Relaxed surfaces of ZnSe2Li2 (Pmm2)

Miller indices refer to the conventional cell with roughly a = 4.1 Å, b = 4.1 Å, c = 34.6 Å. A slab's termination, or an adsorbate's site, needn't be the most stable one. Unless it was free, the lattice is the bulk crystal's, which may come from another functional.

A (001) slab (12 Li, 12 Se and 6 Zn atoms), relaxed in r2SCAN+rVV10 with the first 22 atoms held:
30
Lattice="4.1046 0 0 0 4.1103 0 0 0 48.3286" pbc="T T F"
Zn 0 0 12.49
Se 0 2.055 13.847
Zn 2.052 2.055 15.206
Se 2.052 0 16.562
Zn 0 0 17.921
Se 0 2.055 19.276
Zn 2.052 2.055 20.625
Se 2.052 0 22.047
Li 0 0 23.471
Li 2.052 2.055 23.615
Se 0 2.055 25.056
Li 0 0 26.555
Li 2.052 2.055 26.579
Se 2.052 0 28.078
Li 0 0 29.587
Li 2.052 2.055 29.592
Se 0 2.055 31.101
Li 0 0 32.6
Li 2.052 2.055 32.624
Se 2.052 0 34.123
Li 0 0 35.562
Li 2.052 2.055 35.711
Li 1.184 0 7.892
Se 4.082 2.055 8.343
Zn 2.053 2.055 9.781
Se 2.05 0 11.139
Se 0 2.055 37.124
Zn 4.094 0 38.551
Se 2.068 0 39.982
Li 0.869 2.055 40.413

A (1 1 12) slab (60 Li, 60 Se and 30 Zn atoms), relaxed in r2SCAN+rVV10 with the first 30 atoms held:
150
Lattice="5.8088 0 0 -0.0479 49.0996 0 0 0 22.8473" pbc="T T F"
Zn 0.012 6.558 11.147
Se 4.367 8.591 11.134
Li 0.008 10.625 11.122
Se 4.371 4.578 11.213
Li 2.912 10.726 11.224
Se 4.363 12.772 11.224
Se 4.375 0.604 11.332
Zn 0.016 2.593 11.274
Li 0.004 14.876 11.282
Li 2.908 14.859 11.265
Se 4.359 16.963 11.324
Li 0 19.056 11.372
Li 2.904 19.06 11.375
Se 4.355 21.153 11.423
Zn -0.028 47.718 11.392
Li 2.9 23.24 11.464
Li -0.004 23.257 11.482
Se 4.351 25.344 11.523
Li -0.008 27.388 11.521
Li 2.888 35.552 11.502
Zn -0.024 43.743 11.51
Se 4.331 45.73 11.45
Li 2.896 27.493 11.627
Se 4.347 29.526 11.614
Zn 2.892 31.554 11.596
Se 4.343 33.576 11.573
Zn -0.02 39.777 11.636
Se 4.335 41.757 11.57
Li -0.016 35.774 11.726
Se 4.339 37.749 11.654
Se 4.273 8.537 7.019
Se 4.598 12.72 7.037
Se 4.29 4.562 7.144
Li 0.038 14.897 7.13
Se 4.42 16.969 7.075
Li 3.184 14.823 7.199
Li 3.069 19.081 7.234
Li 5.706 19.103 7.238
Se 4.368 21.2 7.174
Se 4.283 0.587 7.252
Li 3.043 23.302 7.345
Li 5.685 23.304 7.332
Se 4.357 25.404 7.272
Li 0.082 31.505 7.345
Li 2.603 39.709 7.334
Li 3.018 27.485 7.401
Se 4.349 29.598 7.398
Se 4.673 33.709 7.385
Se 3.959 41.869 7.401
Se 4.189 45.745 7.367
Li 5.659 27.506 7.478
Se 4.109 37.763 7.463
Zn 5.391 10.536 7.609
Zn 5.423 6.574 7.731
Zn 5.423 2.588 7.837
Li 3.246 31.807 7.873
Zn 3.387 35.572 8.044
Li 5.275 39.942 7.96
Zn 5.365 47.719 7.958
Zn 5.271 43.751 8.051
Li 3.013 12.679 8.995
Zn 2.938 8.584 9.057
Se 1.52 10.637 9.09
Se 1.55 14.877 9.136
Zn 2.949 4.582 9.174
Se 1.501 6.582 9.208
Li 0.088 12.861 9.177
Li 0.017 16.964 9.19
Li 2.977 16.983 9.178
Se 1.473 19.071 9.22
Zn 2.955 0.603 9.291
Se 1.499 2.594 9.313
Li -0.019 21.174 9.284
Li 2.939 21.171 9.279
Se 1.455 23.27 9.322
Li 5.75 37.567 9.31
Li 2.932 25.378 9.388
Li 5.779 25.352 9.377
Se 1.446 27.453 9.418
Li 2.924 29.466 9.444
Zn 2.872 45.718 9.415
Se 1.442 47.724 9.43
Zn -0.004 33.587 9.545
Se 1.453 35.628 9.524
Se 1.372 43.749 9.521
Li 5.773 29.596 9.55
Se 1.475 31.593 9.557
Se 1.298 39.813 9.555
Zn 2.855 41.761 9.57
Li 2.849 37.92 9.674
Zn 2.917 4.567 13.219
Se 1.42 6.539 13.216
Li 2.937 8.527 13.203
Se 1.43 2.58 13.254
Li 5.787 8.659 13.302
Se 1.46 10.672 13.328
Zn 2.922 0.61 13.369
Li 5.782 12.742 13.358
Li 2.936 12.766 13.371
Se 1.452 14.847 13.422
Se 1.444 47.705 13.352
Li 2.926 16.94 13.461
Li 5.776 16.943 13.465
Se 1.437 19.039 13.524
Li 0.048 33.421 13.543
Se 1.458 43.739 13.469
Zn 2.913 45.73 13.491
Li 2.897 21.142 13.555
Li 5.745 21.125 13.564
Se 1.374 23.227 13.605
Li 2.852 25.241 13.579
Zn 0.047 29.532 13.641
Se 1.472 39.756 13.573
Zn 2.916 41.756 13.608
Se 1.481 27.466 13.667
Se 1.578 31.512 13.661
Se 1.5 35.724 13.697
Zn 2.925 37.761 13.723
Li 5.751 25.431 13.758
Li 2.978 33.771 13.898
Zn 5.337 2.553 14.725
Zn 5.369 47.702 14.825
Li 5.479 6.345 14.922
Zn 5.383 43.742 14.946
Zn 3.453 27.554 15.139
Zn 5.396 39.761 15.053
Li 3.432 31.392 15.24
Zn 5.389 35.807 15.179
Li 3.052 10.625 15.273
Li 5.697 10.643 15.346
Se 4.24 0.573 15.417
Se 4.049 4.444 15.37
Li 2.826 6.633 15.413
Se 4.363 8.542 15.354
Li 3.029 14.814 15.414
Li 5.674 14.816 15.401
Se 4.358 12.72 15.474
Li 3.013 19.006 15.506
Li 5.652 19.025 15.51
Li 5.558 23.262 15.543
Se 4.237 45.738 15.532
Se 4.349 16.912 15.571
Li 2.888 23.2 15.611
Se 4.255 41.768 15.639
Se 4.306 21.129 15.669
Se 4.163 25.348 15.716
Se 4.729 29.44 15.802
Se 4.609 33.618 15.751
Se 4.253 37.796 15.769
Li 0.278 31.63 15.882
